Relaxed structures: Fm-3m HoN(100) on P63mc ZnO(11-20)

5 cells of HoN(100) on 2 of ZnO(11-20), with [031] along [1-101]; the film is strained by +3.4% and −4.0% in the plane and +0.3% along its normal. The learned potential PET-MAD placed the film on the substrate, for up to three pairs of terminations. DFT then relaxed up to 6 Å on each side of the interface, with the rest of the substrate held and the rest of the film rigid, and the same atoms of each slab alone.

The interface (50 Ho, 50 N, 56 O and 56 Zn atoms), relaxed in r2SCAN+rVV10:
212
Lattice="5.2019 5.5981 0 -5.2019 5.5981 0 0 0 60.48" pbc="T T F"
O 0.642 4.628 7.734
O -1.96 6.578 7.731
O 3.242 6.578 7.731
O 0.642 10.227 7.734
Zn -0.137 0.711 7.977
Zn -2.737 4.895 7.979
Zn 2.465 4.895 7.979
Zn -0.137 6.309 7.977
Zn 0 3.692 9.3
Zn -2.601 7.509 9.302
Zn 2.601 7.509 9.302
Zn 0 9.29 9.3
O 0.631 1.843 9.353
O -1.97 3.761 9.352
O 3.232 3.761 9.352
O 0.631 7.442 9.353
O 0.618 4.651 10.95
O -1.984 6.548 10.949
O 3.218 6.548 10.949
O 0.618 10.249 10.95
Zn -0.009 0.916 10.983
Zn -2.609 4.683 10.984
Zn 2.592 4.683 10.984
Zn -0.009 6.514 10.983
O 0.627 1.866 12.572
O -1.973 3.732 12.572
Zn 0.002 3.732 12.572
O 3.228 3.732 12.572
Zn -2.599 7.464 12.572
O 0.627 7.464 12.572
Zn 2.603 7.464 12.572
Zn 0.002 9.33 12.572
Zn 0.002 0.933 14.188
Zn -2.599 4.665 14.188
O 0.627 4.665 14.188
Zn 2.603 4.665 14.188
O -1.974 6.531 14.188
Zn 0.002 6.531 14.188
O 3.228 6.531 14.188
O 0.627 10.263 14.188
O 0.627 1.866 15.804
O -1.973 3.732 15.804
Zn 0.002 3.732 15.804
O 3.228 3.732 15.804
Zn -2.599 7.464 15.804
O 0.627 7.464 15.804
Zn 2.603 7.464 15.804
Zn 0.002 9.33 15.804
Zn 0.002 0.933 17.42
Zn -2.599 4.665 17.42
O 0.627 4.665 17.42
Zn 2.603 4.665 17.42
O -1.974 6.531 17.42
Zn 0.002 6.531 17.42
O 3.228 6.531 17.42
O 0.627 10.263 17.42
O 0.627 1.866 19.036
O -1.973 3.732 19.036
Zn 0.002 3.732 19.036
O 3.228 3.732 19.036
Zn -2.599 7.464 19.036
O 0.627 7.464 19.036
Zn 2.603 7.464 19.036
Zn 0.002 9.33 19.036
Zn 0.002 0.933 20.652
Zn -2.599 4.665 20.652
O 0.627 4.665 20.652
Zn 2.603 4.665 20.652
O -1.974 6.531 20.652
Zn 0.002 6.531 20.652
O 3.228 6.531 20.652
O 0.627 10.263 20.652
O 0.627 1.866 22.268
O -1.973 3.732 22.268
Zn 0.002 3.732 22.268
O 3.228 3.732 22.268
Zn -2.599 7.464 22.268
O 0.627 7.464 22.268
Zn 2.603 7.464 22.268
Zn 0.002 9.33 22.268
Zn -0.015 0.924 23.877
O 0.618 4.645 23.897
Zn -2.618 4.654 23.866
Zn 2.59 4.676 23.871
O -1.957 6.508 23.857
Zn 0.018 6.513 23.868
O 3.214 6.54 23.889
O 0.609 10.255 23.901
Zn -2.583 7.461 25.421
O 0.652 1.811 25.5
O -1.97 3.744 25.473
Zn 0.004 3.668 25.509
O 3.187 3.733 25.483
O 0.613 7.492 25.472
Zn 2.594 7.486 25.512
Zn -0.046 9.36 25.535
Zn -2.691 4.701 27.025
Zn -0.002 6.496 27.021
O 0.604 4.631 27.103
Zn 2.62 4.706 27.131
O 3.302 6.506 27.05
O -2.012 6.566 27.136
Zn 0.047 0.887 27.157
O 0.583 10.193 27.208
Zn -2.952 7.919 28.227
O -1.649 9.254 28.542
O 0.407 2.258 28.57
O -2.298 3.655 28.597
Zn -0.421 4.269 28.75
O 0.935 6.914 28.663
Zn 0.243 8.74 28.692
Zn 2.973 7.298 28.795
N -0.721 4.867 30.749
Ho 0.314 2.519 30.829
Ho -2.875 3.91 30.766
Ho 4.32 4.864 30.775
Ho 1.263 5.975 30.753
N 3.355 7.066 30.779
N -3.841 6.012 30.945
Ho -1.817 7.185 30.899
N 0.228 8.446 30.869
N 2.261 3.756 31.01
N 0.224 2.634 33.248
N -2.848 3.779 33.219
Ho 2.321 3.793 33.242
Ho -0.776 4.867 33.208
N 4.39 4.914 33.205
Ho -3.925 5.999 33.236
N 1.266 6.045 33.197
N -1.804 7.127 33.169
Ho 3.356 7.139 33.192
Ho 0.27 8.274 33.199
Ho 0.249 2.658 35.633
Ho -2.872 3.777 35.633
N 2.329 3.777 35.633
N -0.792 4.897 35.633
Ho 4.41 4.897 35.633
N -3.913 6.016 35.633
Ho 1.289 6.016 35.633
Ho -1.832 7.136 35.633
N 3.37 7.136 35.633
N 0.249 8.256 35.633
N 0.249 2.658 38.063
N -2.872 3.777 38.063
Ho 2.329 3.777 38.063
Ho -0.792 4.897 38.063
N 4.41 4.897 38.063
Ho -3.913 6.016 38.063
N 1.289 6.016 38.063
N -1.832 7.136 38.063
Ho 3.37 7.136 38.063
Ho 0.249 8.256 38.063
Ho 0.249 2.658 40.493
Ho -2.872 3.777 40.493
N 2.329 3.777 40.493
N -0.792 4.897 40.493
Ho 4.41 4.897 40.493
N -3.913 6.016 40.493
Ho 1.289 6.016 40.493
Ho -1.832 7.136 40.493
N 3.37 7.136 40.493
N 0.249 8.256 40.493
N 0.249 2.658 42.923
N -2.872 3.777 42.923
Ho 2.329 3.777 42.923
Ho -0.792 4.897 42.923
N 4.41 4.897 42.923
Ho -3.913 6.016 42.923
N 1.289 6.016 42.923
N -1.832 7.136 42.923
Ho 3.37 7.136 42.923
Ho 0.249 8.256 42.923
Ho 0.249 2.658 45.353
Ho -2.872 3.777 45.353
N 2.329 3.777 45.353
N -0.792 4.897 45.353
Ho 4.41 4.897 45.353
N -3.913 6.016 45.353
Ho 1.289 6.016 45.353
Ho -1.832 7.136 45.353
N 3.37 7.136 45.353
N 0.249 8.256 45.353
N 0.249 2.658 47.783
N -2.872 3.777 47.783
Ho 2.329 3.777 47.783
Ho -0.792 4.897 47.783
N 4.41 4.897 47.783
Ho -3.913 6.016 47.783
N 1.289 6.016 47.783
N -1.832 7.136 47.783
Ho 3.37 7.136 47.783
Ho 0.249 8.256 47.783
Ho 0.249 2.657 50.252
Ho -2.872 3.777 50.252
N 2.327 3.78 50.269
N -0.794 4.9 50.269
Ho 4.41 4.896 50.252
N -3.915 6.019 50.269
Ho 1.289 6.016 50.252
Ho -1.832 7.135 50.252
N 3.368 7.139 50.269
N 0.247 8.259 50.269
N 0.246 2.658 52.604
N -2.875 3.778 52.604
N 4.408 4.897 52.604
N 1.286 6.017 52.604
N -1.835 7.137 52.604
Ho 2.328 3.777 52.651
Ho -0.793 4.896 52.651
Ho -3.914 6.016 52.651
Ho 3.369 7.136 52.651
Ho 0.247 8.255 52.651

The strained slab of Fm-3m HoN(100) alone (50 Ho and 50 N atoms), relaxed in r2SCAN+rVV10:
100
Lattice="5.2019 5.5981 0 -5.2019 5.5981 0 0 0 35.84" pbc="T T F"
Ho 0.222 2.622 7.062
Ho -2.899 3.741 7.062
N 2.3 3.747 7.108
N -0.821 4.867 7.108
Ho 4.384 4.86 7.062
N -3.942 5.986 7.108
Ho 1.263 5.98 7.062
Ho -1.859 7.1 7.062
N 3.34 7.107 7.108
N 0.219 8.226 7.107
N 0.221 2.625 9.402
N -2.901 3.745 9.402
Ho 2.303 3.741 9.422
Ho -0.818 4.861 9.422
N 4.382 4.864 9.402
Ho -3.939 5.98 9.422
N 1.261 5.984 9.402
N -1.86 7.103 9.402
Ho 3.344 7.1 9.422
Ho 0.223 8.22 9.422
Ho 0.222 2.623 11.847
Ho -2.9 3.743 11.847
N 2.302 3.743 11.847
N -0.819 4.862 11.847
Ho 4.383 4.862 11.847
N -3.94 5.982 11.847
Ho 1.262 5.982 11.847
Ho -1.859 7.102 11.847
N 3.343 7.102 11.847
N 0.222 8.221 11.847
N 0.222 2.623 14.276
N -2.9 3.743 14.276
Ho 2.302 3.743 14.276
Ho -0.819 4.862 14.276
N 4.383 4.862 14.276
Ho -3.94 5.982 14.276
N 1.262 5.982 14.276
N -1.859 7.102 14.276
Ho 3.343 7.102 14.276
Ho 0.222 8.221 14.276
Ho 0.222 2.623 16.706
Ho -2.9 3.743 16.706
N 2.302 3.743 16.706
N -0.819 4.862 16.706
Ho 4.383 4.862 16.706
N -3.94 5.982 16.706
Ho 1.262 5.982 16.706
Ho -1.859 7.102 16.706
N 3.343 7.102 16.706
N 0.222 8.221 16.706
N 0.222 2.623 19.136
N -2.9 3.743 19.136
Ho 2.302 3.743 19.136
Ho -0.819 4.862 19.136
N 4.383 4.862 19.136
Ho -3.94 5.982 19.136
N 1.262 5.982 19.136
N -1.859 7.102 19.136
Ho 3.343 7.102 19.136
Ho 0.222 8.221 19.136
Ho 0.222 2.623 21.566
Ho -2.9 3.743 21.566
N 2.302 3.743 21.566
N -0.819 4.862 21.566
Ho 4.383 4.862 21.566
N -3.94 5.982 21.566
Ho 1.262 5.982 21.566
Ho -1.859 7.102 21.566
N 3.343 7.102 21.566
N 0.222 8.221 21.566
N 0.222 2.623 23.996
N -2.9 3.743 23.996
Ho 2.302 3.743 23.996
Ho -0.819 4.862 23.996
N 4.383 4.862 23.996
Ho -3.94 5.982 23.996
N 1.262 5.982 23.996
N -1.859 7.102 23.996
Ho 3.343 7.102 23.996
Ho 0.222 8.221 23.996
Ho 0.222 2.623 26.465
Ho -2.899 3.742 26.465
N 2.3 3.746 26.482
N -0.821 4.865 26.482
Ho 4.383 4.862 26.465
N -3.942 5.985 26.482
Ho 1.262 5.981 26.465
Ho -1.859 7.101 26.465
N 3.341 7.105 26.482
N 0.219 8.224 26.482
N 0.219 2.624 28.817
N -2.902 3.743 28.817
N 4.38 4.863 28.817
N 1.259 5.983 28.817
N -1.862 7.102 28.817
Ho 2.301 3.742 28.864
Ho -0.82 4.862 28.864
Ho -3.941 5.981 28.864
Ho 3.341 7.101 28.864
Ho 0.22 8.221 28.864
